Relaxed point defects in SbSiTe3As4 (P-3)

Each is one defect in a periodic cell, named by the atoms that it adds and removes. Nearby atoms may have rearranged, and its site needn't be the most stable one. Unless it was free, the lattice is the bulk crystal's, which may come from another functional.

One interstitial H atom (As24HSb6Si6Te18, charge +1), relaxed in r2SCAN+rVV10:
55
Lattice="-10.7474 -6.205 0 0 -12.4101 0 -7.165 0 12.3887" pbc="T T T"
Sb -7.133 -16.481 0.011
Sb -3.557 -10.3 0.022
Si -7.141 -12.333 1.14
Si -10.732 -6.13 1.138
Si -3.556 -6.136 1.137
Te -11.845 -16.419 1.93
Te -8.411 -14.354 1.924
Te -4.747 -12.459 1.926
Te -8.247 -10.211 1.932
Te -4.834 -8.161 1.916
Te -8.35 -6.196 1.947
Te -1.163 -6.233 1.922
Te -4.666 -4.021 1.941
Te -1.24 -1.954 1.927
H -8.856 -5.26 4.457
As -12.528 -17.772 5.386
As -10.693 -14.58 5.362
As -7.049 -14.597 5.436
As -8.93 -11.544 5.424
As -12.52 -11.396 5.417
As -5.373 -11.413 5.418
As -3.485 -8.362 5.393
As -3.523 -2.184 5.412
As -10.623 -8.367 5.458
As -7.103 -8.393 5.486
As -5.351 -5.346 5.484
As -8.911 -5.23 5.996
As -14.276 -16.638 6.769
As -8.897 -13.618 6.797
As -12.455 -13.49 6.751
As -10.693 -10.455 6.81
As -7.187 -10.482 6.842
As -14.329 -10.432 6.829
As -12.474 -7.394 6.818
As -10.938 -4.148 6.847
As -5.285 -1.072 6.783
As -5.264 -7.418 6.859
As -8.87 -7.459 6.967
As -6.951 -4.147 6.967
Te -16.621 -16.55 10.416
Te -13.2 -14.464 10.414
Te -16.703 -12.281 10.414
Te -9.531 -12.282 10.413
Te -13.062 -10.319 10.439
Te -13.117 -6.062 10.411
Te -9.457 -4.155 10.399
Te -6.047 -2.071 10.411
Te -9.637 -8.293 10.45
Si -14.32 -12.358 11.227
Si -7.144 -12.36 11.222
Si -10.735 -6.159 11.224
Sb -10.728 -14.414 12.332
Sb -14.3 -8.214 12.325
Sb -7.151 -8.209 12.336
Sb -17.882 -10.289 12.383

One interstitial H atom (As24HSb6Si6Te18, charge -1), loosely relaxed in r2SCAN+rVV10:
55
Lattice="-10.7474 -6.205 0 0 -12.4101 0 -7.165 0 12.3887" pbc="T T T"
Sb -3.578 -10.344 0.001
Si -7.16 -12.398 1.069
Si -3.579 -6.192 1.13
Si -10.742 -6.198 1.731
Te -8.427 -14.413 1.892
Te -4.779 -12.487 1.91
Te -8.262 -10.283 1.908
Te -1.222 -10.113 1.921
Te -4.812 -8.221 1.936
Te -8.146 -6.24 1.927
Te -1.198 -6.248 1.926
Te -4.721 -4.103 1.938
Te -1.335 -2.233 1.91
H -10.733 -6.199 3.24
As -12.585 -17.632 5.416
As -10.745 -14.47 5.445
As -10.677 -8.292 5.406
As -7.157 -8.3 5.432
As -8.97 -5.098 5.419
As -3.607 -2.085 5.45
As -7.098 -14.471 5.487
As -8.975 -11.437 5.486
As -12.572 -11.314 5.486
As -5.405 -11.324 5.498
As -3.505 -8.274 5.474
As -5.403 -5.23 5.489
As -10.739 -10.323 6.845
As -12.5 -7.298 6.777
As -5.352 -7.316 6.837
As -8.931 -7.178 6.775
As -10.818 -4.149 6.791
As -14.315 -16.548 6.853
As -8.938 -13.504 6.858
As -12.496 -13.386 6.851
As -14.401 -10.336 6.865
As -7.231 -10.332 6.865
As -7.175 -4.133 6.856
As -5.338 -0.986 6.867
Te -13.216 -14.53 10.363
Te -16.711 -12.362 10.355
Te -13.07 -10.404 10.377
Te -9.649 -8.332 10.392
Te -13.132 -6.134 10.397
Te -9.481 -4.192 10.393
Te -16.738 -16.683 10.578
Te -9.45 -12.364 10.588
Te -16.832 -8.23 10.572
Si -14.332 -12.426 11.15
Si -10.747 -6.212 11.212
Si -7.165 -12.426 11.709
Sb -7.197 -8.258 12.339
Sb -14.313 -8.243 12.355
Sb -7.157 -4.154 12.368
Sb -14.322 -4.15 12.374
Sb -10.74 -2.085 12.357

One interstitial H atom (As24HSb6Si6Te18, atomic moments summing to 0.5 μB), loosely relaxed in r2SCAN+rVV10:
55
Lattice="-10.7474 -6.205 0 0 -12.4101 0 -7.165 0 12.3887" pbc="T T T"
Si -7.178 -12.335 1.106
Si -10.755 -6.113 1.12
Si -3.585 -6.114 1.126
Te -8.447 -14.35 1.91
Te -4.779 -12.461 1.887
Te -8.259 -10.205 1.916
Te -1.134 -10.203 1.912
Te -4.869 -8.128 1.916
Te -1.183 -6.231 1.885
Te -4.694 -3.993 1.914
Te -1.263 -1.948 1.888
Te -8.381 -6.171 1.958
H -8.951 -5.165 5.18
As -8.885 -11.609 5.333
As -5.316 -11.459 5.292
As -12.487 -11.44 5.284
As -7.069 -8.399 5.344
As -3.413 -8.396 5.33
As -3.471 -2.182 5.325
As -10.554 -8.354 5.365
As -5.354 -5.322 5.435
As -12.415 -17.718 5.495
As -7.03 -2.258 5.468
As -10.657 -14.675 5.552
As -10.664 -10.463 6.648
As -14.288 -16.652 6.717
As -12.467 -13.459 6.725
As -7.129 -10.491 6.672
As -14.269 -10.447 6.7
As -5.235 -7.441 6.73
As -8.905 -5.246 6.674
As -5.236 -1.081 6.69
As -8.817 -13.588 6.837
As -12.418 -7.448 6.762
As -8.802 -7.769 6.987
As -6.691 -4.068 7.1
As -11.14 -4.056 7.183
Te -16.651 -16.543 10.37
Te -13.234 -14.457 10.38
Te -16.728 -12.288 10.382
Te -9.566 -12.249 10.392
Te -13.097 -10.307 10.4
Te -9.678 -8.272 10.43
Te -13.142 -6.053 10.386
Te -9.46 -4.151 10.4
Te -6.078 -2.042 10.398
Si -14.343 -12.347 11.192
Si -7.179 -12.337 11.206
Si -10.767 -6.144 11.214
Sb -10.769 -14.391 12.306
Sb -14.335 -8.184 12.335
Sb -7.182 -8.204 12.309
Sb -14.342 -16.476 12.37
Sb -10.756 -10.28 12.384
Sb -7.157 -4.08 12.351
